Relaxed structures: Fm-3m Al(110) on Ia-3 Sc2O3(110)

6 cells of Al(110) on 1 of Sc2O3(110), with [1-14] along [1-1-1]; the film is strained by +1.0% and +1.0% in the plane and −0.5% along its normal. The learned potential PET-MAD placed the film on the substrate, for up to three pairs of terminations. DFT then relaxed up to 6 Å on each side of the interface, with the rest of the substrate held and the rest of the film rigid, and the same atoms of each slab alone.

The interface (Al54O72Sc48), relaxed in r2SCAN+rVV10:
174
Lattice="8.5228 0 0 -2.8409 8.0354 0 0 0 46.08" pbc="T T F"
O 5.252 0.991 6.841
O 0.885 1.275 6.756
O 0.315 6.831 6.751
Sc 4.626 2.942 6.873
O 3.568 4.7 6.914
Sc 1.642 5.369 7.034
Sc 7.327 1.28 7.057
O 6.525 3.292 7.069
O 4.826 7.355 7.113
Sc -1.615 7.319 7.201
O 0.819 4.048 8.237
Sc 4.08 0.155 8.255
O 3.53 2.274 8.395
O 6.374 5.714 8.545
Sc 4.32 6.022 8.495
Sc 1.431 2.044 8.56
O 2.201 6.366 8.662
O 2.016 0.049 8.915
O -0.637 1.825 8.925
Sc -1.215 3.912 8.856
Sc 1.647 4.875 10.127
O 4.854 0.717 10.157
O 3.778 4.79 10.244
O 4.861 7.302 10.174
Sc -1.639 6.75 10.345
Sc 4.061 2.735 10.37
O 6.09 3.157 10.428
O 1.902 2.85 10.503
O -0.4 5.02 10.503
Sc 6.887 1.134 10.595
O -0.671 7.935 11.739
O 1.902 5.987 11.813
Sc 4.059 6.17 11.813
O -0.413 2.155 11.988
Sc 4.261 0 12.061
Sc -1.421 4.018 12.061
O 6.095 5.88 12.135
Sc 1.623 1.865 12.31
O 3.78 2.048 12.31
O 6.353 0.101 12.383
O 6.095 3.023 13.637
O 3.78 5.217 13.643
Sc -1.218 6.888 13.553
O -0.413 4.885 13.711
Sc 7.305 1.291 13.801
Sc 1.623 5.309 13.801
O 1.902 3.248 13.891
O 0.818 0.727 13.965
Sc 4.059 3.157 14.049
O 0.818 7.311 13.959
O 3.659 8.032 15.219
Sc 6.9 4.161 15.292
O -2.17 6.255 15.292
O 3.512 1.679 15.467
Sc 1.421 2.009 15.541
Sc 4.261 6.027 15.541
O -0.671 2.338 15.614
O 2.17 5.798 15.789
Sc 1.623 7.892 15.789
O 4.864 4.021 15.863
Sc 7.305 0.861 17.032
O 2.023 3.291 17.117
O -0.818 4.742 17.122
O 0.939 0.77 17.191
Sc 4.059 2.727 17.28
Sc -1.623 6.744 17.28
O 5.269 0.995 17.444
O 4.743 6.836 17.439
O 0.413 7.168 17.37
Sc 1.218 5.165 17.529
O 5.01 3.917 18.698
O 7.584 1.969 18.772
Sc 1.218 2.152 18.772
O 2.428 6.173 18.946
Sc 4.261 0 19.02
Sc -1.421 4.018 19.02
O 3.254 1.862 19.094
O 0.671 4.119 19.342
Sc 4.464 5.883 19.268
O -1.902 6.066 19.268
Sc 4.464 2.87 20.512
O 0.939 1.2 20.601
O 0.413 7.04 20.596
O 5.269 0.867 20.67
Sc 7.305 1.291 20.76
Sc 1.623 5.309 20.76
O 4.743 7.266 20.85
O 6.5 3.294 20.918
O 3.659 4.745 20.923
Sc -1.623 7.174 21.008
Sc 4.043 0.144 22.247
O 3.515 2.24 22.248
O 0.81 4.025 22.167
O 6.364 5.692 22.426
Sc 1.43 2.005 22.473
Sc 4.277 6.015 22.491
O 2.178 6.363 22.565
O 7.854 1.779 22.722
Sc -1.217 3.877 22.732
O -0.83 8.033 22.789
Sc 1.632 4.877 23.968
O 4.836 0.734 24.082
O 3.771 4.796 24.14
O 4.884 7.279 24.079
Sc 4.053 2.747 24.258
O 1.891 2.837 24.348
O 6.103 3.145 24.325
Sc -1.594 6.744 24.278
Sc 6.857 1.113 24.401
O -0.398 4.993 24.41
O -0.635 8.006 25.515
O 1.921 6.027 25.704
Sc 4.065 6.188 25.709
O -0.478 2.041 25.844
Sc -1.337 3.966 25.926
Sc 4.21 0.006 25.973
Sc 1.587 1.779 26.077
O 6.084 5.77 26.055
O 6.382 0.112 26.233
O 3.721 2.077 26.221
Al 7.316 1.169 27.394
Al 1.684 5.407 27.44
Al 6.3 5.978 27.886
Al 3.8 1.996 28.068
Al 3.978 4.699 28.526
Al 1.085 0.681 28.607
Al -0.258 4.284 28.695
Al 6.067 2.959 28.954
Al 2.044 7.726 29.02
Al 2.001 3.068 29.712
Al 4.682 7.14 29.706
Al -0.495 6.817 29.787
Al 3.469 1.017 31.04
Al 6.28 5.001 30.985
Al 0.569 0.983 31.141
Al 6.246 1.064 31.101
Al 3.444 5.023 31.122
Al 0.67 4.918 31.196
Al -0.82 3.006 32.498
Al 2.06 2.958 32.508
Al 4.853 3.034 32.484
Al -0.832 7.007 32.504
Al 2.016 7.025 32.482
Al 4.852 7.007 32.481
Al 0.6 0.988 33.879
Al 3.441 0.988 33.879
Al 6.282 0.988 33.879
Al 0.6 5.006 33.879
Al 3.441 5.006 33.879
Al 6.282 5.006 33.879
Al -0.821 2.995 35.306
Al 2.02 2.995 35.306
Al 4.861 2.995 35.306
Al -0.821 7.013 35.306
Al 2.02 7.013 35.306
Al 4.861 7.013 35.306
Al 0.6 0.987 36.664
Al 3.441 0.987 36.664
Al 6.282 0.987 36.664
Al 0.6 5.005 36.664
Al 3.441 5.005 36.664
Al 6.282 5.005 36.664
Al -0.823 2.996 38.129
Al 2.018 2.996 38.129
Al 4.859 2.996 38.129
Al -0.823 7.013 38.129
Al 2.018 7.013 38.129
Al 4.859 7.013 38.129
Al 0.599 0.985 39.421
Al 3.439 0.985 39.421
Al 6.28 0.985 39.421
Al 0.599 5.003 39.421
Al 3.439 5.003 39.421
Al 6.28 5.003 39.421

The strained slab of Fm-3m Al(110) alone (Al54), relaxed in r2SCAN+rVV10:
54
Lattice="8.5228 0 0 -2.8409 8.0354 0 0 0 25.6" pbc="T T F"
Al 0.59 0.992 7.285
Al 3.43 0.993 7.284
Al 6.272 0.992 7.284
Al 0.589 5.01 7.285
Al 3.43 5.01 7.284
Al 6.272 5.011 7.284
Al -0.831 3.002 8.59
Al 2.01 3.002 8.591
Al 4.851 3.002 8.591
Al -0.831 7.019 8.591
Al 2.01 7.019 8.591
Al 4.851 7.02 8.591
Al 0.59 0.994 10.032
Al 3.431 0.994 10.032
Al 6.272 0.994 10.032
Al 0.59 5.011 10.032
Al 3.431 5.011 10.032
Al 6.272 5.011 10.032
Al -0.831 3.003 11.377
Al 2.01 3.003 11.377
Al 4.851 3.003 11.377
Al -0.831 7.021 11.377
Al 2.01 7.021 11.377
Al 4.851 7.021 11.377
Al 0.59 0.995 12.794
Al 3.431 0.995 12.794
Al 6.272 0.995 12.794
Al 0.59 5.013 12.794
Al 3.431 5.013 12.794
Al 6.272 5.013 12.794
Al -0.83 3.002 14.221
Al 2.011 3.002 14.221
Al 4.851 3.002 14.221
Al -0.83 7.02 14.221
Al 2.011 7.02 14.221
Al 4.851 7.02 14.221
Al 0.59 0.994 15.578
Al 3.431 0.994 15.578
Al 6.272 0.994 15.578
Al 0.59 5.011 15.578
Al 3.431 5.011 15.578
Al 6.272 5.011 15.578
Al -0.832 3.002 17.043
Al 2.009 3.002 17.043
Al 4.85 3.002 17.043
Al -0.832 7.02 17.043
Al 2.009 7.02 17.043
Al 4.85 7.02 17.043
Al 0.589 0.992 18.335
Al 3.43 0.992 18.335
Al 6.271 0.992 18.335
Al 0.589 5.009 18.335
Al 3.43 5.009 18.335
Al 6.271 5.009 18.335
